Relaxed structures: I4/mmm Gd2BiO2(103) on I4/mcm CuAl2(101)

4 cells of Gd2BiO2(103) on 6 of CuAl2(101), with [010] along [10-1]; the film is strained by +0.7% and −1.2% in the plane and +0.5% along its normal. The learned potential PET-MAD placed the film on the substrate, for up to three pairs of terminations. DFT then relaxed up to 6 Å on each side of the interface, with the rest of the substrate held and the rest of the film rigid, and the same atoms of each slab alone.

The interface (84 Al, 16 Bi, 42 Cu, 32 Gd and 32 O atoms), relaxed in r2SCAN+rVV10:
206
Lattice="6.0455 4.721 0 -11.0601 14.163 0 0 0 38.4" pbc="T T F"
Al -2.728 3.752 7.44
Al 2.138 3.752 7.44
Al -6.415 8.473 7.44
Al -1.549 8.473 7.44
Al -10.101 13.194 7.44
Al -5.235 13.194 7.44
Cu -1.913 6.087 7.636
Cu 2.953 6.087 7.636
Cu -5.6 10.808 7.636
Cu -0.734 10.808 7.636
Cu -9.287 15.529 7.636
Cu -4.421 15.529 7.636
Al -0.638 1.976 8.012
Al -4.325 6.697 8.012
Al 0.542 6.697 8.012
Al -8.011 11.418 8.012
Al -3.145 11.418 8.012
Al -6.832 16.139 8.012
Al -0.714 4.458 9.201
Al 4.153 4.458 9.201
Al -4.4 9.18 9.201
Al 0.466 9.179 9.201
Al -8.087 13.9 9.201
Al -3.221 13.9 9.201
Cu -3.172 5.085 9.557
Cu 1.694 5.085 9.557
Cu -6.858 9.806 9.557
Cu -1.992 9.806 9.557
Cu -10.545 14.527 9.557
Cu -5.679 14.527 9.557
Al 1.701 2.562 9.915
Al -1.986 7.283 9.915
Al 2.881 7.283 9.915
Al -5.672 12.004 9.915
Al -0.806 12.004 9.915
Al -4.493 16.725 9.915
Al -0.789 1.953 11.067
Al -4.475 6.674 11.067
Al 0.391 6.674 11.067
Al -8.162 11.395 11.067
Al -3.296 11.395 11.067
Al -6.983 16.116 11.067
Cu 0.468 4.157 11.43
Cu -3.219 8.878 11.43
Cu 1.647 8.878 11.43
Cu -6.905 13.599 11.43
Cu -2.039 13.599 11.43
Cu -5.726 18.32 11.43
Al -1.961 4.833 11.755
Al 2.905 4.833 11.755
Al -5.648 9.554 11.755
Al -0.782 9.554 11.755
Al -9.335 14.275 11.755
Al -4.469 14.275 11.755
Al 1.695 2.533 12.94
Al -1.992 7.254 12.94
Al 2.874 7.254 12.94
Al -5.679 11.975 12.94
Al -0.812 11.975 12.94
Al -4.499 16.696 12.94
Cu -0.738 3.224 13.28
Cu 4.128 3.224 13.28
Cu -4.425 7.944 13.28
Cu 0.441 7.944 13.28
Cu -8.112 12.665 13.28
Cu -3.246 12.665 13.28
Al 0.521 5.417 13.62
Al 5.388 5.417 13.62
Al -3.165 10.138 13.62
Al 1.701 10.138 13.62
Al -6.852 14.859 13.62
Al -1.986 14.859 13.62
Al -9.368 14.304 14.74
Al -2.011 4.797 14.808
Al 2.857 4.809 14.788
Al -5.674 9.562 14.776
Al -0.797 9.584 14.77
Al -4.503 14.274 14.773
Cu -0.781 7.023 15.072
Cu -4.37 11.776 15.132
Cu -3.245 16.475 15.098
Cu 4.111 7.007 15.162
Cu 0.456 11.748 15.178
Cu -8.131 16.447 15.186
Al 0.498 2.91 15.481
Al -3.183 7.679 15.464
Al 1.69 7.697 15.464
Al -1.95 12.397 15.49
Al -6.819 12.472 15.457
Al -5.681 17.174 15.46
Al 0.462 5.389 16.486
Al -3.093 10.088 16.62
Al -1.94 14.864 16.567
Al 5.392 5.426 16.686
Al 1.701 10.107 16.694
Al -6.843 14.879 16.675
Cu -5.523 10.867 16.927
Cu -4.431 15.51 16.941
Cu 2.929 6.001 17.016
Cu -1.969 6.053 16.979
Cu 1.705 1.33 17.129
Cu -0.696 10.865 17.102
Al -9.194 13.083 17.149
Al -0.753 8.314 17.166
Al -1.736 3.526 17.449
Al 2.761 3.481 17.393
Al -5.566 8.407 17.416
Al -4.038 13.062 17.431
Al 1.673 7.656 18.25
Al -6.738 12.562 18.298
Al -5.806 16.996 18.392
Al -3.227 7.66 18.457
Cu 1.385 5.099 18.753
Cu -6.871 10.163 18.781
Al 0.341 2.764 18.884
Cu -1.958 9.818 18.899
Al -1.726 12.485 18.885
Cu -3.099 5.06 18.982
Al 3.993 5.088 19.035
Al -0.713 6.278 19.036
Al -4.247 10.723 18.993
Cu -10.563 14.307 18.968
Cu -5.412 14.57 18.991
Al -3.096 15.968 18.963
Al 0.436 9.909 19.138
Al -7.93 14.964 19.203
O 0.108 2.631 20.721
O 3.241 5.121 20.68
O -1.358 12.856 20.681
O -4.324 10.761 20.77
Bi -1.633 8.105 21.129
Bi -9.128 13.309 21.178
Bi -6.075 15.975 21.313
Gd 1.707 6.833 21.446
Gd -1.285 4.366 21.474
Bi -4.407 5.683 21.477
Gd -5.365 8.872 21.483
Gd -5.715 12.487 21.481
Gd 2.088 3.325 21.584
Gd -2.596 14.702 21.557
Gd 5.177 5.559 21.814
Gd -2.318 11.184 21.802
O 0.751 4.958 22.208
O 3.752 7.263 22.223
O -6.608 10.549 22.242
O -3.654 12.918 22.275
O -1.685 4.817 23.635
O 1.303 7.192 23.62
O -5.973 12.924 23.652
O -2.912 15.268 23.688
Bi 0.663 1.821 24.433
Bi 3.649 4.104 24.402
Gd 0.352 5.319 24.443
Gd -3.081 6.477 24.376
Gd 3.36 7.674 24.438
Gd -0.057 8.848 24.364
Bi -3.592 9.882 24.443
Bi -0.484 12.261 24.366
Gd -7.234 14.675 24.367
Gd -4.192 17.02 24.373
Gd -6.909 11.048 24.467
Gd -3.924 13.408 24.483
O -1.044 6.987 25.105
O 1.984 9.337 25.121
O -8.205 12.808 25.114
O -5.19 15.169 25.113
O -3.441 6.822 26.578
O -0.418 9.182 26.578
O -7.459 15.084 26.578
O -4.436 17.444 26.578
Gd 2.304 2.581 27.261
Gd 5.326 4.941 27.261
Gd -1.406 7.331 27.319
Gd -4.738 8.482 27.261
Gd 1.617 9.691 27.319
Gd -1.715 10.842 27.261
Gd -8.447 13.232 27.319
Gd -5.424 15.592 27.319
Bi -1.067 3.773 27.367
Bi 1.955 6.134 27.367
Bi -5.086 12.035 27.367
Bi -2.063 14.395 27.367
O -2.72 9.011 28.011
O 0.303 11.372 28.011
O -9.761 14.913 28.011
O -6.739 17.273 28.011
O 2.063 2.889 29.493
O 5.085 5.249 29.493
O -4.979 8.79 29.493
O -1.956 11.151 29.493
Gd 1.061 1.055 30.149
Gd 4.083 3.415 30.149
Gd -2.958 9.316 30.149
Gd 0.065 11.677 30.149
Bi -2.566 5.711 30.238
Bi 0.457 8.072 30.238
Bi -6.585 13.973 30.238
Bi -3.562 16.333 30.238
Gd 0.802 4.503 30.29
Gd 3.825 6.864 30.29
Gd -6.239 10.405 30.29
Gd -3.216 12.765 30.29
O -0.205 2.676 31.002
O 2.817 5.037 31.002
O -4.224 10.938 31.002
O -1.201 13.299 31.002

The strained slab of I4/mmm Gd2BiO2(103) alone (16 Bi, 32 Gd and 32 O atoms), relaxed in r2SCAN+rVV10:
80
Lattice="6.0455 4.721 0 -11.0601 14.163 0 0 0 24" pbc="T T F"
O -0.274 2.737 6.833
O 2.776 5.089 6.847
O -4.281 10.978 6.847
O -1.26 13.367 6.833
Bi 0.94 10.117 7.35
Bi -6.106 16.013 7.349
Bi -1.669 8.079 7.353
Bi -8.714 13.979 7.351
Gd 1.76 3.256 7.57
Gd -1.563 4.402 7.61
Gd 4.776 5.635 7.588
Gd 1.468 6.747 7.645
Gd -5.295 9.169 7.588
Gd -2.257 11.519 7.57
Gd -5.573 12.649 7.645
Gd -2.563 15.02 7.61
O 0.458 4.903 8.339
O 3.506 7.28 8.342
O -6.584 10.8 8.342
O -3.539 13.182 8.339
O -1.887 4.813 9.751
O 1.169 7.132 9.802
O -5.874 13.032 9.801
O -2.883 15.435 9.751
Gd -3.21 6.509 10.475
Gd -0.172 8.848 10.461
Gd -7.213 14.75 10.461
Gd -4.208 17.13 10.476
Bi 0.424 1.824 10.579
Bi 3.475 4.207 10.578
Gd 0.155 5.295 10.57
Gd 3.195 7.671 10.577
Bi -3.594 10.088 10.58
Gd -6.889 11.197 10.576
Bi -0.546 12.466 10.578
Gd -3.847 13.57 10.57
O -1.163 6.987 11.241
O 1.872 9.361 11.241
O -8.207 12.891 11.241
O -5.168 15.26 11.241
O -3.474 6.846 12.702
O -0.451 9.207 12.702
O -7.492 15.108 12.702
O -4.47 17.469 12.702
Gd 2.27 2.605 13.385
Gd 5.293 4.966 13.385
Gd -1.439 7.355 13.443
Gd -4.771 8.507 13.385
Gd 1.584 9.716 13.443
Gd -1.748 10.867 13.385
Gd -8.48 13.257 13.443
Gd -5.457 15.617 13.443
Bi -1.1 3.798 13.49
Bi 1.922 6.158 13.49
Bi -5.119 12.059 13.49
Bi -2.097 14.42 13.49
O -2.753 9.036 14.135
O 0.27 11.397 14.135
O -9.795 14.937 14.135
O -6.772 17.298 14.135
O 2.029 2.914 15.617
O 5.052 5.274 15.617
O -5.012 8.815 15.617
O -1.989 11.175 15.617
Gd 1.027 1.079 16.273
Gd 4.05 3.44 16.273
Gd -2.991 9.341 16.273
Gd 0.031 11.702 16.273
Gd 0.769 4.528 16.414
Bi -2.599 5.736 16.362
Gd 3.792 6.888 16.414
Bi 0.423 8.096 16.362
Gd -6.272 10.429 16.414
Gd -3.25 12.79 16.414
Bi -6.618 13.998 16.362
Bi -3.596 16.358 16.362
O -0.239 2.701 17.126
O 2.784 5.061 17.126
O -4.257 10.963 17.126
O -1.234 13.323 17.126
